Relaxed surfaces of Al23B50 (P-1)

Miller indices refer to the conventional cell with roughly a = 6.1 Å, b = 10.2 Å, c = 10.2 Å, alpha = 95.8°, beta = 96.8°, gamma = 95.7°. A slab's termination, or an adsorbate's site, needn't be the most stable one. Unless it was free, the lattice is the bulk crystal's, which may come from another functional.

A (12-2) slab (92 Al and 200 B atoms), relaxed in r2SCAN with the first 123 atoms held:
292
Lattice="13.6963 0 0 4.8941 14.1169 0 0 0 26.9045" pbc="T T F"
B 4.573 0.009 11.806
B 9.138 0.011 11.797
B 7.51 0.57 11.811
B 12.072 0.568 11.808
B 1.313 1.129 11.814
B 10.444 1.127 11.823
B 4.244 1.697 11.812
B 13.379 1.696 11.817
B 2.616 2.253 11.823
B 7.178 2.256 11.828
B 5.55 2.826 11.814
B 10.115 2.828 11.817
B 8.484 3.389 11.813
B 13.054 3.386 11.841
B 2.29 3.956 11.813
B 11.424 3.956 11.816
B 5.231 4.518 11.823
B 14.354 4.521 11.814
B 3.598 5.085 11.813
B 8.161 5.085 11.811
B 11.099 5.649 11.814
B 6.526 5.651 11.825
B 9.468 6.207 11.802
B 14.029 6.214 11.814
B 3.271 6.782 11.814
B 12.399 6.785 11.837
B 6.202 7.339 11.802
B 15.336 7.339 11.802
B 4.578 7.916 11.818
B 9.141 7.916 11.818
B 7.509 8.473 11.806
B 12.077 8.47 11.783
B 10.447 9.042 11.806
B 15.008 9.049 11.818
B 4.254 9.604 11.795
B 13.377 9.606 11.806
B 7.182 10.171 11.806
B 16.316 10.17 11.809
B 5.549 10.737 11.797
B 10.122 10.735 11.806
B 8.49 11.299 11.807
B 13.052 11.299 11.804
B 11.422 11.869 11.779
B 15.992 11.867 11.807
B 5.23 12.43 11.806
B 14.361 12.428 11.803
B 8.164 13.002 11.797
B 17.298 12.999 11.792
B 6.536 13.558 11.808
B 11.098 13.559 11.802
Al 5.883 1.114 13.438
Al 11.723 2.26 13.422
Al 1.002 2.831 13.424
Al 3.911 3.392 13.423
Al 6.887 3.963 13.424
Al 9.789 4.529 13.359
Al 12.727 5.11 13.409
Al 15.657 5.671 13.356
Al 4.893 6.234 13.418
Al 7.878 6.87 13.424
Al 10.711 7.424 13.417
Al 13.734 8.01 13.414
Al 16.577 8.543 13.414
Al 5.968 9.065 13.424
Al 11.752 10.17 13.423
Al 17.536 11.275 13.423
Al 6.927 11.797 13.433
Al 9.77 12.33 13.432
Al 12.793 12.916 13.43
Al 15.626 13.471 13.423
Al 4.915 14.106 13.429
Al 2.953 0.553 13.491
Al 8.82 1.695 13.488
B 4.581 0.01 15.033
B 9.142 0.017 15.045
B 7.511 0.575 15.033
B 12.084 0.572 15.022
B 1.316 1.139 15.033
B 10.449 1.138 15.036
B 4.256 1.703 15.033
B 13.379 1.706 15.024
B 2.624 2.267 15.034
B 7.186 2.268 15.031
B 5.556 2.837 15.006
B 10.126 2.835 15.034
B 8.495 3.396 15.03
B 13.06 3.398 15.033
B 2.298 3.97 15.024
B 11.431 3.967 15.019
B 5.231 4.528 15.029
B 14.366 4.526 15.034
B 3.601 5.094 15.033
B 8.166 5.096 15.024
B 6.538 5.655 15.038
B 11.1 5.653 15.035
B 9.472 6.212 15.05
B 14.037 6.215 15.041
B 3.272 6.782 15.039
B 12.406 6.781 15.044
B 4.577 7.911 15.041
B 9.143 7.913 15.044
B 7.512 8.474 15.04
B 10.452 9.041 15.043
B 15.014 9.042 15.04
B 4.259 9.603 15.05
B 13.382 9.606 15.041
B 7.188 10.171 15.037
B 16.322 10.17 15.04
B 10.127 10.734 15.041
B 8.496 11.292 15.029
B 13.057 11.299 15.041
B 15.995 11.867 15.041
B 5.23 12.424 15.028
B 14.363 12.424 15.029
B 8.168 13.001 15.045
B 17.302 13.001 15.045
B 6.537 13.559 15.033
B 11.105 13.556 15.009
B 6.206 7.341 15.055
B 15.34 7.338 15.05
B 12.082 8.471 15.068
B 5.553 10.737 15.052
B 11.427 11.87 15.064
Al 0.002 0.001 6.993
Al 5.831 1.154 6.98
Al 8.859 1.688 7.006
Al 11.701 2.205 7.04
Al 1.038 2.778 7.037
Al 17.585 11.285 7.032
Al 6.9 11.858 7.025
Al 9.743 12.376 6.986
Al 12.761 12.926 6.978
Al 3.926 3.312 7.051
Al 14.697 10.753 7.05
B 13.062 3.351 8.53
B 11.417 3.93 8.546
B 14.378 4.499 8.534
B 3.602 5.059 8.545
B 12.077 0.544 8.577
B 1.309 1.104 8.586
B 10.445 1.096 8.612
B 4.244 1.662 8.634
B 2.626 2.223 8.623
B 7.186 2.225 8.566
B 5.563 2.794 8.643
B 10.115 2.827 8.621
B 8.499 3.371 8.554
B 2.3 3.95 8.6
B 5.247 4.479 8.574
B 8.189 5.052 8.578
B 6.545 5.632 8.626
B 11.087 5.597 8.588
B 9.475 6.185 8.579
B 14.052 6.169 8.571
B 3.25 6.737 8.574
B 12.409 6.763 8.633
B 6.203 7.31 8.641
B 15.343 7.303 8.555
B 4.577 7.882 8.593
B 9.143 7.891 8.628
B 7.516 8.45 8.621
B 12.072 8.439 8.647
B 10.45 9.014 8.63
B 15.005 9.01 8.576
B 4.239 9.576 8.587
B 13.372 9.581 8.596
B 7.192 10.136 8.585
B 5.551 10.713 8.588
B 10.121 10.701 8.587
B 8.495 11.259 8.646
B 13.051 11.267 8.634
B 11.43 11.841 8.576
B 15.984 11.847 8.635
B 14.37 12.404 8.626
B 8.165 12.971 8.62
B 17.304 12.961 8.589
B 6.536 13.52 8.582
B 9.472 14.088 8.581
B 14.032 14.093 8.573
B 7.505 0.529 8.67
B 13.381 1.669 8.72
B 16.309 10.137 8.654
B 5.229 12.397 8.719
B 11.107 13.535 8.668
Al 12.732 5.069 10.029
Al 4.83 6.178 10.041
Al 2.944 0.563 10.128
Al 6.951 3.977 10.069
Al 7.891 6.705 10.058
Al 10.747 7.251 10.065
Al 13.765 7.816 10.06
Al 2.907 8.34 10.065
Al 5.887 8.987 10.086
Al 11.746 10.114 10.118
Al 15.657 13.547 10.132
Al 0.005 0.005 10.191
Al 5.879 1.147 10.192
Al 8.853 1.79 10.168
Al 11.689 2.349 10.167
Al 14.714 2.941 10.162
Al 3.875 3.466 10.165
Al 8.819 9.551 10.163
Al 14.677 10.69 10.245
Al 3.903 11.245 10.193
Al 6.877 11.816 10.191
Al 9.791 12.38 10.178
Al 12.747 12.958 10.196
Al 14.689 10.709 16.583
Al 6.901 11.89 16.646
Al 9.752 12.464 16.634
Al 12.753 13.06 16.617
Al 15.622 13.603 16.616
Al 0.098 0.041 16.652
Al 5.881 1.161 16.664
Al 11.698 2.27 16.661
Al 8.814 9.581 16.693
Al 11.741 10.14 16.65
Al 3.929 11.268 16.655
Al 1.064 2.762 16.777
Al 3.915 3.303 16.79
Al 6.914 3.884 16.787
Al 9.765 4.446 16.773
Al 12.737 5.069 16.783
Al 1.974 5.62 16.791
Al 4.913 6.187 16.785
Al 7.85 6.765 16.788
Al 10.772 7.326 16.772
Al 13.72 7.891 16.765
Al 2.951 8.45 16.766
Al 5.901 9.016 16.768
B 7.516 0.543 18.178
B 12.066 0.541 18.191
B 10.449 1.102 18.176
B 5.237 4.499 18.225
B 14.372 4.489 18.213
B 3.613 5.05 18.199
B 6.542 5.616 18.202
B 11.1 5.64 18.222
B 9.484 6.19 18.211
B 14.039 6.202 18.224
B 3.277 6.769 18.213
B 12.415 6.759 18.233
B 6.214 7.334 18.212
B 15.347 7.326 18.243
B 4.587 7.891 18.243
B 9.142 7.905 18.219
B 7.524 8.461 18.237
B 13.388 9.599 18.248
B 10.132 10.728 18.248
B 13.062 11.301 18.168
B 11.446 11.858 18.18
B 15.994 11.863 18.171
B 5.233 12.419 18.203
B 14.371 12.415 18.218
B 8.171 12.982 18.181
B 17.296 12.978 18.225
B 6.541 13.532 18.197
B 11.11 13.535 18.247
B 9.478 14.095 18.188
B 14.032 14.1 18.195
B 1.307 1.114 18.313
B 4.26 1.679 18.293
B 13.381 1.671 18.276
B 2.621 2.246 18.324
B 7.191 2.241 18.289
B 5.561 2.807 18.321
B 10.129 2.808 18.274
B 8.496 3.378 18.316
B 13.069 3.367 18.262
B 2.3 3.938 18.264
B 11.44 3.939 18.272
B 8.171 5.072 18.261
B 12.081 8.464 18.265
B 10.449 9.029 18.265
B 15.018 9.036 18.274
B 4.26 9.593 18.276
B 7.2 10.16 18.275
B 16.321 10.163 18.252
B 5.564 10.721 18.257
B 8.507 11.282 18.279
Al 2.968 0.527 19.702
Al 8.824 1.653 19.687
Al 5.89 1.08 19.814
Al 11.749 2.205 19.777
Al 11.76 10.196 19.789
Al 14.687 10.753 19.813
Al 17.613 11.303 19.845
Al 6.857 11.876 19.821
Al 13.678 0.011 19.881
Al 9.817 12.396 19.883
Al 12.76 13.011 19.938
Al 15.637 13.552 19.946

A (10-3) slab (92 Al and 200 B atoms), relaxed in r2SCAN with the first 116 atoms held:
292
Lattice="10.2108 0 0 -2.7483 19.6713 0 0 0 27.0881" pbc="T T F"
B 9.924 0.451 11.184
Al 2.023 0.834 11.237
Al 2.3 13.152 11.179
B 4.689 13.569 11.198
B 4.377 1.187 11.303
B 6.858 7.743 11.302
Al -0.937 8.057 11.331
B 1.319 8.468 11.426
B 3.804 15.024 11.428
Al 6.137 15.492 11.468
B 3.507 2.649 11.559
B -1.722 15.763 11.565
Al 5.891 3.021 11.662
B 8.169 3.387 11.676
B 0.448 9.952 11.688
Al 2.706 10.349 11.781
B 5.118 10.674 11.809
B 7.607 17.233 11.811
B 7.297 4.853 11.924
Al -0.29 17.587 11.885
B 2.049 17.965 11.923
Al -0.579 5.218 11.991
B 1.756 5.584 12.058
B 4.256 12.143 12.059
Al 6.595 12.521 12.097
Al 6.347 0.088 12.2
B -1.302 12.875 12.17
B 1.186 19.434 12.173
B 8.605 0.485 12.294
B 0.884 7.05 12.306
Al 3.162 7.416 12.32
B 5.546 7.788 12.423
B 8.027 14.345 12.417
Al 0.168 14.616 12.513
B 7.735 1.969 12.556
B 2.501 15.084 12.554
Al -0.221 2.379 12.651
B 2.195 2.694 12.68
B 4.676 9.25 12.679
Al 7.03 9.603 12.745
B -0.87 9.985 12.797
B 1.616 16.54 12.784
Al 4.005 16.957 12.803
B 1.339 4.163 12.944
B 6.292 17.272 12.927
Al 3.658 4.533 12.976
B 5.983 4.895 13.044
B 8.466 11.451 13.044
B 2.934 12.185 13.173
B 5.418 18.741 13.172
Al -2.505 19.096 13.19
B 5.099 6.367 13.285
B -0.136 19.479 13.28
Al 7.472 6.631 13.38
B -0.417 7.105 13.441
B 2.059 13.654 13.422
B 1.748 1.269 13.544
Al 4.374 14.029 13.485
B 6.726 14.387 13.544
Al 4.101 1.626 13.603
B 8.891 8.551 13.647
B 6.416 2.002 13.666
Al 1.002 9.024 13.708
B 3.375 9.288 13.803
B 5.862 15.848 13.808
B 5.541 3.471 13.915
Al -1.979 16.231 13.898
B 0.309 16.586 13.916
B 0.009 4.205 14.044
B 2.491 10.761 14.044
Al 4.816 11.122 14.112
B 7.136 11.492 14.144
B -0.566 18.055 14.161
B 9.345 5.67 14.291
Al 1.444 6.053 14.343
Al 1.721 18.37 14.285
B 4.11 18.787 14.304
B 3.798 6.405 14.409
B 6.279 12.961 14.409
Al -1.515 13.276 14.437
B 5.973 0.571 14.534
B 0.74 13.686 14.532
Al 8.307 1.039 14.575
B 0.448 1.311 14.671
B 2.929 7.867 14.665
Al 5.313 8.239 14.768
B 7.59 8.605 14.782
B -0.131 15.171 14.794
B 9.776 2.78 14.918
Al 2.127 15.567 14.888
B 4.54 15.892 14.915
Al 1.88 3.134 14.991
B 4.218 3.512 15.029
B 6.718 10.071 15.03
Al -1.158 10.437 15.097
B 1.178 10.803 15.164
B 3.677 17.362 15.165
Al 6.016 17.74 15.204
B 3.356 4.982 15.279
Al 5.768 5.307 15.307
B -1.88 18.093 15.277
B 8.026 5.703 15.4
B 0.305 12.268 15.412
Al 2.583 12.634 15.426
B 4.967 13.006 15.529
B 7.448 19.563 15.523
Al 2.337 0.163 15.62
B 4.671 0.631 15.66
B 7.156 7.188 15.662
Al -0.8 7.598 15.757
B 1.616 7.912 15.786
B 4.098 14.469 15.785
B 3.786 2.087 15.89
Al 6.174 2.504 15.909
Al 6.451 14.821 15.851
B -1.449 15.204 15.904
B 4.248 1.829 7.158
B 3.388 3.174 7.346
Al 5.639 3.549 7.411
B 8.002 3.981 7.494
B 7.126 5.359 7.655
B 1.906 18.555 7.734
B 3.752 0.293 7.812
Al 6.005 0.586 7.835
Al -0.773 5.748 7.778
B 1.474 6.202 7.844
B -1.466 13.538 8.016
B 8.384 1.078 8.081
Al 9.789 2.78 8.057
B 0.665 7.567 8.11
B 7.509 2.506 8.232
Al 3.325 5.155 8.246
Al 2.85 7.936 8.192
B 5.301 8.417 8.162
B 7.871 14.893 8.217
B 1.89 3.269 8.253
Al 7.179 7.39 8.343
Al -0.132 15.256 8.276
B 4.472 9.803 8.416
B 2.265 15.682 8.352
B 1.336 17.092 8.429
Al 3.659 17.444 8.41
Al 6.708 10.166 8.495
B 1.055 4.706 8.558
B -1.15 10.587 8.553
B 8.175 11.997 8.642
B 5.696 5.474 8.657
Al 0.27 12.359 8.663
B 5.962 17.9 8.81
B 5.137 19.327 8.829
Al 7.39 19.636 8.844
B 2.323 0.365 8.901
B 4.841 6.916 8.906
B 2.631 12.81 8.929
B -0.786 7.658 9.037
Al 0.695 9.557 8.993
Al 4.056 14.614 8.969
Al 4.513 11.846 9.081
B 1.8 14.235 9.105
B 6.394 14.961 9.134
B 1.474 1.822 9.155
Al 7.819 16.863 9.18
Al 3.741 2.167 9.273
B 8.581 9.102 9.285
B 6.182 2.587 9.396
B 3.073 9.887 9.438
B 5.545 16.392 9.414
B 5.31 4.046 9.635
B 2.187 11.327 9.645
B -0.019 17.144 9.561
Al 7.623 4.415 9.686
B -0.249 4.783 9.741
B 6.8 12.053 9.757
B -0.873 18.606 9.798
Al 1.405 18.965 9.832
B 9.066 6.232 9.973
B 5.933 13.507 9.993
B 3.8 19.348 9.96
B 3.547 6.976 10.096
Al 8.251 13.867 10.133
B 5.699 1.156 10.208
B 0.465 14.27 10.248
Al 8.049 1.445 10.281
B 0.187 1.898 10.339
B 2.669 8.451 10.361
Al 4.98 8.817 10.404
B 9.486 3.331 10.537
Al 1.622 3.815 10.546
B 7.32 9.166 10.486
B -0.388 15.732 10.513
Al 1.916 16.106 10.521
B 4.246 16.467 10.566
B 3.967 4.08 10.696
B 6.455 10.641 10.741
Al -1.407 11.005 10.789
B 0.879 11.366 10.81
B 3.375 17.932 10.812
B 3.087 5.544 10.94
Al 5.424 5.929 10.943
B 7.717 6.276 11.039
B -2.158 18.661 10.96
B 0.013 12.833 11.055
B 8.464 2.818 16.038
B 0.758 9.38 16.049
B 5.387 10.112 16.142
B 7.878 16.659 16.134
Al 3.055 9.729 16.153
B 7.598 4.288 16.281
Al -0.332 4.648 16.292
B 2.025 5.015 16.345
B 2.339 17.401 16.289
B 4.51 11.575 16.392
Al 6.848 11.837 16.546
B -1.019 12.327 16.543
B 1.468 18.864 16.532
B 1.16 6.49 16.605
Al 3.789 19.231 16.563
B 6.145 19.599 16.638
Al 3.496 6.841 16.682
B 5.805 7.205 16.724
B -1.914 13.775 16.748
Al 0.399 14.256 16.831
B 8.055 1.398 16.904
B 2.773 14.505 16.898
Al 0.24 1.793 17.023
B 4.931 8.68 16.986
B 2.549 2.153 17.083
B -0.594 9.427 17.112
B 1.906 15.985 17.159
Al 4.216 16.334 17.213
B 6.534 16.693 17.207
B 1.678 3.61 17.315
B 6.293 4.329 17.443
B -1.493 10.876 17.351
Al 0.851 11.24 17.399
B 3.16 11.611 17.453
B 5.686 18.173 17.458
Al -2.066 18.45 17.505
B 5.406 5.768 17.649
B 0.148 18.896 17.628
B 2.288 13.067 17.693
B -0.105 6.551 17.805
Al 4.73 13.464 17.831
Al 3.968 3.828 17.942
B 2.107 0.735 17.989
B 6.697 1.424 18.006
B -0.948 7.999 18.048
B 7.031 13.844 17.956
Al 7.778 6.095 18.085
Al 4.428 1.077 18.16
B 5.847 2.85 18.154
B 3.651 8.75 18.195
B 6.151 15.294 18.185
B 0.608 16.021 18.332
B 0.308 3.652 18.435
B 2.787 10.184 18.442
Al 8.208 3.3 18.48
B -0.588 5.069 18.52
B 7.41 10.956 18.538
Al 1.779 5.488 18.587
B -0.228 17.485 18.598
B 4.338 18.23 18.597
B 4.005 5.854 18.669
Al -1.708 15.578 18.684
B 3.488 19.651 18.718
Al 1.305 8.261 18.758
B 6.581 12.395 18.846
B 0.954 13.124 18.834
Al 2.044 17.909 18.832
B 3.184 7.241 18.93
Al 5.627 7.72 18.891
Al 5.142 10.501 18.949
Al 8.606 0.462 19.043
B 7.811 8.089 18.975
Al -1.304 12.807 18.996
B 0.676 0.803 19.073
B -0.253 2.194 19.131
B 0.14 14.559 19.054
B 7.003 9.449 19.25
Al -0.96 9.898 19.308
Al 2.48 15.044 19.312
B 4.784 15.377 19.315
B 1.364 10.291 19.438
B 3.878 16.793 19.385
Al 6.249 17.224 19.453
B -1.757 17.541 19.512
B 0.472 11.657 19.592
Al 2.858 12.129 19.68
B -2.631 18.936 19.675
B 5.092 12.491 19.775
Al -0.356 19.274 19.904
B 4.213 13.842 19.953

A (10-1) slab (92 Al and 200 B atoms), relaxed in r2SCAN:
292
Lattice="11.2428 0 0 2.8895 20.2162 0 0 0 24.9857" pbc="T T F"
Al 12.523 9.883 7.047
B 7.659 9.695 7.19
B 6.171 10.299 7.194
Al 2.287 12.273 7.189
Al 7.665 17.903 7.161
B 10.998 8.272 7.296
B 1.275 7.655 7.351
Al 6.12 8.071 7.374
B 2.717 17.814 7.389
B 12.47 18.427 7.364
B 4.613 6.307 7.483
B 6.12 5.665 7.58
Al 10.963 6.093 7.555
B 12.384 13.992 7.64
Al 12.417 16.228 7.601
B 6.054 16.354 7.564
B 10.9 3.862 7.734
B 9.438 4.46 7.662
Al 8.935 8.071 7.725
B 10.877 14.548 7.678
B 7.555 15.686 7.674
Al 4.528 4.064 7.787
Al 2.535 6.03 7.831
B 2.849 2.386 7.939
B 5.821 11.849 7.879
B 4.304 12.554 7.874
Al 5.945 14.17 7.851
Al 10.312 18.374 7.901
B 4.343 1.725 8.04
Al 7.392 3.932 8.004
Al 4.145 10.247 7.983
Al 8.846 13.936 8.008
Al 2.83 0.108 8.128
B 10.549 9.726 8.141
B 8.988 10.387 8.051
Al 3.971 16.205 8.083
B 12.008 19.903 8.126
B 7.589 0.312 8.207
B 5.635 17.926 8.232
B 4.075 18.598 8.159
Al 0.687 2.05 8.318
B 2.567 8.4 8.255
B 4.12 7.729 8.351
B 8.925 5.865 8.533
B 7.369 6.465 8.467
B 8.848 16.544 8.481
B 10.392 15.92 8.589
B 2.466 3.875 8.746
B 0.935 4.536 8.674
B 2.362 14.625 8.707
B 3.894 13.936 8.81
Al 5.563 0.067 8.9
B 7.224 1.796 8.949
B 5.653 2.466 8.908
B 7.058 12.519 8.94
B 8.617 11.836 8.982
B 10.419 0.44 9.086
B 3.637 19.993 9.126
B 2.135 9.798 9.235
B 11.793 10.458 9.164
Al 6.971 10.145 9.288
Al 13.262 18.356 9.44
B 6.835 18.591 9.357
B 6.889 7.787 9.534
Al 11.756 8.153 9.478
B 5.308 8.419 9.466
B 8.383 17.929 9.468
B 11.691 5.839 9.742
Al 5.297 6.175 9.737
B 10.111 6.497 9.67
B 11.579 16.581 9.692
Al 10.027 4.1 9.801
Al 11.517 14.075 9.765
B 13.145 15.923 9.769
Al 6.793 16.299 9.75
B 5.224 3.82 9.938
B 3.64 4.491 9.875
B 5.074 14.575 9.922
B 8.424 2.507 10.007
B 6.635 13.87 9.993
B 10.006 1.826 10.057
Al 3.548 2.146 10.111
B 11.399 11.855 10.125
Al 4.908 12.222 10.06
B 9.826 12.53 10.064
B 1.948 0.468 10.217
Al 9.764 10.234 10.214
B 3.35 10.549 10.222
Al 8.393 0.176 10.252
B 4.916 9.849 10.344
B 6.414 19.994 10.308
Al 3.341 8.184 10.522
B 8.113 8.543 10.501
Al 4.847 18.328 10.485
B 9.599 18.664 10.459
B 9.705 7.885 10.584
B 11.175 17.996 10.561
Al 8.018 6.226 10.692
B 1.648 6.545 10.745
Al 9.481 16.337 10.702
B 3.126 16.677 10.703
B 3.228 5.871 10.815
B 4.7 15.992 10.801
Al 1.566 4.148 10.917
B 6.419 4.525 10.949
Al 2.968 14.185 10.923
B 8.014 3.874 10.976
B 9.437 13.938 11.002
B 7.846 14.592 10.985
Al 6.387 2.177 11.077
B 11.203 2.532 11.096
Al 7.795 12.262 11.132
B 12.602 12.583 11.138
B 1.548 1.847 11.177
B 2.952 11.914 11.206
B 4.726 0.503 11.303
Al 11.178 0.263 11.371
Al 12.591 10.352 11.44
B 6.114 10.582 11.367
B 9.193 20.055 11.375
B 7.699 9.907 11.463
B 10.888 8.578 11.635
B 12.373 18.722 11.578
B 1.23 7.92 11.706
B 2.721 18.064 11.651
Al 12.279 16.339 11.836
B 5.895 16.707 11.831
B 6.009 5.904 11.91
Al 10.824 6.233 11.862
B 4.426 6.574 11.85
B 7.466 16.008 11.918
B 9.202 4.578 12.006
B 10.632 14.669 12.015
B 10.786 3.9 12.074
Al 4.364 4.24 12.069
B 12.202 13.979 12.097
Al 5.787 14.321 12.094
B 2.72 2.54 12.231
B 4.325 1.894 12.266
Al 9.242 2.237 12.287
B 5.726 11.973 12.306
Al 10.653 12.306 12.322
B 4.132 12.619 12.255
B 7.506 0.567 12.407
Al 2.676 0.209 12.489
Al 4.072 10.311 12.497
B 8.906 10.636 12.463
B 11.975 20.1 12.522
B 10.485 9.952 12.579
Al 8.749 8.282 12.699
B 2.423 8.625 12.72
B 5.506 18.116 12.731
Al 10.227 18.43 12.664
B 3.911 18.763 12.68
B 4.027 7.979 12.755
Al 2.384 6.279 12.917
B 7.205 6.619 12.911
Al 3.851 16.414 12.892
B 8.678 16.756 12.889
B 8.789 5.941 12.979
B 10.248 16.066 12.971
B 2.322 3.946 13.135
Al 7.167 4.286 13.124
B 0.738 4.616 13.076
Al 8.601 14.397 13.15
B 2.172 14.728 13.068
B 3.742 14.028 13.155
B 5.518 2.599 13.279
B 6.917 12.672 13.335
B 7.103 1.941 13.351
B 8.507 12.014 13.408
Al 5.4 0.168 13.546
B 10.292 0.613 13.523
Al 6.813 10.257 13.615
B 11.687 10.681 13.61
B 3.524 20.153 13.618
B 2.022 10.017 13.683
B 5.2 8.672 13.809
B 8.278 18.152 13.847
B 6.685 18.822 13.78
B 6.788 7.988 13.889
Al 11.604 8.343 13.909
Al 13.085 18.473 13.854
B 11.572 5.994 14.037
B 9.976 6.646 14.009
B 13.034 16.144 14
B 11.444 16.797 13.983
Al 5.182 6.372 14.068
Al 6.67 16.551 14.063
B 5.1 3.975 14.241
B 3.52 4.648 14.171
B 4.938 14.744 14.185
Al 9.973 4.293 14.294
B 6.511 14.059 14.283
Al 11.399 14.399 14.284
B 8.286 2.634 14.402
B 9.705 12.74 14.425
B 9.878 1.977 14.484
Al 3.407 2.335 14.464
B 11.282 12.071 14.527
Al 4.791 12.408 14.501
B 1.832 0.671 14.642
Al 9.598 10.343 14.734
B 3.223 10.742 14.678
Al 8.226 0.286 14.772
B 4.8 10.051 14.769
B 6.288 20.187 14.764
Al 3.2 8.374 14.874
B 7.984 8.693 14.929
B 11.054 18.205 14.922
Al 4.73 18.514 14.926
B 9.482 18.881 14.861
B 1.524 6.7 15.048
B 9.567 8.013 14.978
B 3.003 16.865 14.993
B 3.108 6.028 15.11
B 4.564 16.161 15.063
Al 1.451 4.344 15.249
B 6.3 4.68 15.244
Al 7.964 6.42 15.185
Al 2.844 14.437 15.235
B 7.735 14.813 15.217
Al 9.363 16.661 15.221
B 7.88 4.023 15.316
B 9.301 14.154 15.294
B 1.44 2.1 15.52
Al 6.235 2.367 15.508
B 11.102 2.732 15.451
Al 7.618 12.38 15.546
B 12.497 12.807 15.518
B 2.802 12.145 15.629
Al 11.02 0.375 15.698
B 6.198 0.062 15.822
B 4.613 0.721 15.751
B 7.572 10.079 15.9
B 6 10.743 15.86
B 10.767 8.723 16.037
B 13.822 18.216 16.045
B 12.264 18.9 16.003
B 12.338 8.054 16.078
Al 12.427 10.453 16.085
B 4.282 6.645 16.24
B 5.743 16.8 16.176
B 5.813 5.984 16.312
B 7.276 16.11 16.279
B 10.488 14.815 16.397
B 10.622 4.055 16.519
B 9.066 4.655 16.453
B 12.033 14.192 16.505
B 2.628 2.791 16.635
B 4.181 2.12 16.731
Al 6.061 8.47 16.668
B 7.442 0.794 16.844
B 10.401 10.207 16.779
B 5.562 12.137 16.827
B 4.003 12.809 16.754
B 9.003 0.133 16.934
B 2.405 8.795 16.946
Al 3.918 10.412 16.858
B 8.872 10.833 16.86
Al 5.666 14.53 16.902
Al 2.603 0.272 17.003
Al 10.599 6.587 16.982
B 3.899 8.133 17.047
Al 12.035 16.8 16.978
Al 10.569 12.362 17.085
Al 3.692 16.566 17.135
B 5.333 18.181 17.112
B 3.816 18.887 17.107
Al 4.213 4.489 17.155
Al 2.22 6.455 17.199
Al 9.056 2.448 17.261
B 8.552 6.06 17.324
B 7.091 6.657 17.252
B 13.326 15.049 17.311
B 10.003 16.188 17.307
B 8.496 16.743 17.346
Al 7.028 4.426 17.431
B 11.87 4.854 17.405
B 3.583 14.382 17.422
Al 8.463 14.508 17.384
B 2.135 4.213 17.503
Al 0.628 2.449 17.612
B 5.473 2.864 17.635
B 8.41 12.308 17.622
B 6.921 12.922 17.597
B 6.993 2.247 17.69
B 0.577 0.22 17.792
B 10.332 0.824 17.796
Al 1.972 12.833 17.825
Al 7.351 18.463 17.797
Al 5.468 0.636 17.939
